Relaxed surfaces of Na3SbO (Cm)

Miller indices refer to the conventional cell with roughly a = 9.1 Å, b = 15.9 Å, c = 5.3 Å, beta = 123.8°. A slab's termination, or an adsorbate's site, needn't be the most stable one. Unless it was free, the lattice is the bulk crystal's, which may come from another functional.

A (20-1) slab (27 Na, 9 O and 9 Sb atoms), relaxed in r2SCAN+rVV10 with the first 15 atoms held:
45
Lattice="9.3147 0 0 -4.4308 8.1934 0 0 0 26.6824" pbc="T T F"
Na 0.052 0.087 11.653
Na 4.938 2.769 12.155
Na 0.087 5.66 12.155
Sb 1.718 2.881 12.769
Sb 6.355 5.457 13.19
Sb 1.778 8.186 13.19
O 0.812 1.362 13.517
O 3.301 2.785 13.874
O 0.879 4.228 13.874
Na 3.165 5.31 13.863
Na 2.971 0.369 14.23
Na -1.088 2.789 14.23
Na 4.738 7.948 14.639
Na 5.207 2.705 15.03
Na -0.098 5.867 15.03
Na 3.178 5.332 7.815
Na 3.578 0.102 7.9
Na -1.612 3.195 7.9
Sb 0.115 0.193 8.392
Sb 4.761 2.853 9.105
Sb 0.245 5.545 9.105
O 4.127 6.924 9.307
O 1.743 0.143 9.444
O -0.703 1.601 9.444
Na 1.581 2.653 9.468
Na 6.619 0.168 9.773
Na -3.001 5.903 9.773
Na 3.219 5.401 10.612
Na 3.585 0.074 10.717
Na -1.64 3.189 10.717
Na 1.655 2.776 15.81
Na 6.134 0.12 16.333
Na -2.812 5.453 16.333
Sb 3.257 5.465 16.976
Sb 7.732 2.651 17.698
O 2.346 3.936 17.741
Sb -1.346 8.062 17.698
O 4.89 5.386 18.002
O 2.412 6.863 18.002
Na 4.483 3.033 18.311
Na 0.536 5.386 18.311
Na 4.641 7.787 18.317
Na 1.342 2.251 18.767
Na 5.921 0.294 19.174
Na -2.558 5.348 19.174

A (010) slab (18 Na, 6 O and 6 Sb atoms), relaxed in r2SCAN+rVV10 with the first 10 atoms held:
30
Lattice="5.2572 0 0 -0.3755 7.6977 0 0 0 28.9972" pbc="T T F"
O 0.653 7.239 11.908
Na -0.009 1.562 12.861
Sb 2.38 3.721 13.162
Na -0.247 5.559 13.321
Na 2.122 7.189 13.586
Na 4.938 3.34 15.411
Na 2.57 1.71 15.676
Sb 4.821 7.569 15.835
Na 2.432 5.411 16.136
O 3.469 3.39 17.089
Na -0.174 5.188 7.631
Na 2.234 7.035 7.831
Sb 2.461 3.784 8.171
Na -0.047 1.873 8.26
O 0.294 7.291 8.854
Sb 4.534 7.246 10.508
O 4.584 1.437 10.597
Na 4.449 3.619 10.649
Na 2.178 1.661 10.654
Na 1.892 5.505 10.723
Na 4.708 1.656 18.274
Na 4.619 5.51 18.343
Na 1.633 7.468 18.348
O 1.768 5.286 18.4
Sb 2.093 3.397 18.489
O 3.11 3.442 20.143
Na 2.394 5.722 20.737
Sb -0.355 7.633 20.826
Na 5.051 3.186 21.166
Na 2.642 1.339 21.366

A (20-1) slab (54 Na, 18 O and 18 Sb atoms), relaxed in r2SCAN+rVV10 with the first 32 atoms held:
90
Lattice="9.3147 0 0 -0.453 16.3867 0 0 0 27.548" pbc="T T F"
Na 4.483 8.107 11.653
Na -0.401 16.3 11.653
Na 4.518 2.533 12.155
Na 0.054 5.424 12.155
Na 8.949 10.726 12.155
Na 4.484 13.617 12.155
Sb 6.148 5.312 12.769
Sb 1.265 13.505 12.769
Sb 6.208 0.008 13.19
Sb 1.471 2.736 13.19
Sb 1.325 8.201 13.19
Sb 5.902 10.929 13.19
O 5.243 6.831 13.517
O 0.359 15.024 13.517
Na 7.596 2.884 13.863
O 5.31 3.965 13.874
O 7.732 5.409 13.874
Na 2.712 11.077 13.863
O 0.426 12.158 13.874
O 2.848 13.602 13.874
Na 3.342 5.404 14.23
Na 7.402 7.824 14.23
Na 7.773 13.598 14.23
Na 2.518 16.017 14.23
Na 9.169 0.245 14.639
Na 4.285 8.438 14.639
Na 4.333 2.326 15.03
Na 0.323 5.489 15.03
Na 8.764 10.52 15.03
Na 4.754 13.682 15.03
Na 6.072 5.44 15.895
Na 1.188 13.633 15.895
Na 7.602 2.902 7.788
Na 2.811 5.059 7.876
Na 7.955 8.12 7.902
Na 7.194 13.284 7.887
Na 3.099 16.377 7.85
Sb -0.36 16.227 8.379
Sb 4.526 8.034 8.453
Na 2.657 11.136 8.777
Sb 4.674 2.679 9.106
Sb -0.114 5.359 9.104
Sb 8.879 10.9 9.108
Sb 4.338 13.749 9.103
O 8.542 1.326 9.264
O 3.734 6.539 9.409
O 6.191 7.967 9.45
O 1.287 16.32 9.394
Na 5.998 5.572 9.466
Na 1.096 13.787 9.523
O 8.174 14.851 9.499
O 3.719 9.374 9.573
Na 1.415 2.324 9.745
Na 6.171 16.298 9.789
Na 1.765 8.148 9.946
Na 5.69 10.547 9.96
Na 7.666 2.84 10.603
Na 2.789 5.027 10.718
Na 7.98 8.141 10.738
Na 7.224 13.248 10.737
Na 3.107 16.338 10.702
Na 1.25 8.071 16.329
Na 6.06 10.93 16.322
Na 1.623 2.739 16.388
Na 5.674 16.252 16.381
Sb 7.698 2.716 16.977
Sb 2.81 10.906 16.99
Sb 3.086 0.105 17.667
Sb 2.881 5.508 17.657
Sb 7.524 8.277 17.71
Sb 7.3 13.724 17.722
O 1.911 12.425 17.792
O 6.807 4.195 17.876
O 1.98 9.493 18.013
O 4.457 10.971 17.997
O 6.873 1.357 18.1
O -0.041 2.784 18.119
Na 9.136 0.288 18.247
Na 4.849 2.802 18.236
Na 8.962 5.26 18.248
Na 4.216 8.569 18.284
Na 0.099 10.96 18.329
Na 4.064 13.317 18.322
Na 5.784 5.905 18.914
Na 0.925 14.086 18.873
Na 1.079 7.88 19.218
Na 6.315 10.998 19.183
Na 5.458 16.073 19.249
Na 1.878 2.843 19.287
Na 7.641 2.783 19.897

A (130) slab (54 Na, 18 O and 18 Sb atoms), relaxed in r2SCAN+rVV10 with the first 32 atoms held:
90
Lattice="10.5144 0 0 2.0653 14.0478 0 0 0 27.973" pbc="T T F"
Na 4.938 5.544 11.794
Na 10.195 5.544 11.794
Na 2.432 7.659 12.378
Na 7.689 7.659 12.378
O 1.029 0.426 12.51
O 6.286 0.426 12.51
Na 4.325 12.273 12.7
Na 9.582 12.273 12.7
Na 5.248 2.63 12.878
Na 10.505 2.63 12.878
Sb 7.03 13.617 13.632
Sb 12.287 13.617 13.632
Sb 2.38 4.576 13.859
Sb 7.637 4.576 13.859
Sb 4.821 9.261 13.855
Sb 10.078 9.261 13.855
O 4.524 1.105 14.696
O 9.781 1.105 14.696
Na 2.142 1.186 14.752
Na 7.4 1.186 14.752
Na 5.011 6.177 14.775
Na 10.268 6.177 14.775
O 3.094 12.868 14.828
O 8.351 12.868 14.828
Na 2.194 10.682 15.032
Na 7.451 10.682 15.032
Na 2.122 7.668 15.487
Na 7.379 7.668 15.487
Na 4.324 2.891 15.934
Na 9.581 2.891 15.934
Na 4.563 11.871 16.179
Na 9.82 11.871 16.179
Na 4.672 10.13 7.639
Na 9.724 10.165 7.602
Na 2.025 13.212 7.658
Na 7.899 2.154 8.043
Na 2.487 2.013 8.139
O 9.226 8.207 8.33
O 3.999 8.233 8.376
Na 4.913 6.002 8.534
Na 10.158 6.034 8.538
Na 7.275 14.006 8.775
Sb 2.402 7.481 9.148
Sb 7.63 7.518 9.16
Sb 4.583 12.607 9.306
Sb 10.02 12.593 9.308
Sb 5.165 3.028 9.509
Sb 10.437 3.079 9.551
Na 2.018 10.948 10.21
Na 7.257 11.107 10.223
Na 10.522 0.178 10.44
O 1.798 8.8 10.405
O 7.112 8.916 10.375
O 3.456 6.514 10.478
O 8.672 6.544 10.495
Na 2.547 4.422 10.55
Na 7.793 4.424 10.578
Na 4.8 8.905 10.59
Na 10.016 8.918 10.572
Na 7.386 1.205 10.857
Na 2.689 1.214 11.125
Na 7.247 13.946 16.706
Na 12.567 13.975 16.683
Na 7.164 4.703 16.872
Na 1.896 4.77 16.943
O 11.134 6.749 16.923
Na 4.956 8.825 16.933
Na 10.181 8.95 16.981
O 5.968 6.684 17.05
Sb 2.223 1.659 18.23
Sb 9.865 6.104 18.249
Sb 7.004 11.048 18.332
Sb 7.65 1.848 18.418
Sb 4.775 6.116 18.493
Sb 1.671 11.272 18.476
O 3.897 7.814 18.733
Na 1.676 7.797 18.948
O 9.651 7.837 19.066
Na 7.293 7.89 19.084
Na 4.618 12.821 19.185
Na 9.375 12.9 19.163
Na 10.305 3.185 19.278
O 11.244 5.277 19.328
Na 4.896 1.376 19.562
Na 10.165 0.104 19.692
Na 4.225 9.762 19.678
Na 9.659 9.89 19.831
Na 2.558 4.236 19.914
O 6.098 6.13 19.882
Na 7.114 4.272 20.258

A (001) slab (27 Na, 9 O and 9 Sb atoms), relaxed in r2SCAN+rVV10 with the first 17 atoms held:
45
Lattice="9.2081 0 0 -4.6965 7.9203 0 0 0 28.1391" pbc="T T F"
Na 6.075 0.739 11.85
Na -2.463 5.603 11.85
Na 0.304 0.533 12.533
O 2.75 4.828 12.568
Na 4.521 3.162 13.064
Na 0.414 5.501 13.064
Sb 3.247 0.317 13.926
Sb -1.383 2.955 13.926
Sb 3.415 5.994 13.942
Na 1.947 3.418 14.945
O 4.262 4.634 15.022
O 1.812 6.03 15.022
Na 6.221 0.46 15.163
Na -2.777 5.586 15.163
Na 0.501 0.88 15.676
Na 5.352 3.156 16.289
Na -0.015 6.213 16.289
Na 3.542 0.377 7.903
Na 2.634 4.833 7.994
O 3.882 6.7 8.457
Na 5.936 5.328 8.724
Na 6.493 0.05 8.859
Sb 0.269 0.257 9.325
Sb 4.525 2.728 9.617
Sb -0.076 5.615 9.556
Na -1.579 2.94 10.333
O 7.999 0.713 10.514
Na 3.464 5.875 10.655
O -3.595 7.096 10.71
Na 3.204 0.185 10.881
Na 1.807 3.45 11.038
Na 3.296 5.76 16.923
O 1.453 2.537 17
Na -0.836 3.117 17.115
Na 2.99 0.689 17.457
Sb -3.034 5.742 18.305
Sb 6.404 0.187 18.54
Sb 1.853 3.342 18.729
Na 0.326 0.805 19.295
O 0.003 3.377 19.312
Na -0.256 5.642 19.526
O 2.387 1.705 19.551
Na 7.019 3.081 19.718
Na 3.581 5.892 19.924
Na 4.157 0.93 20.403
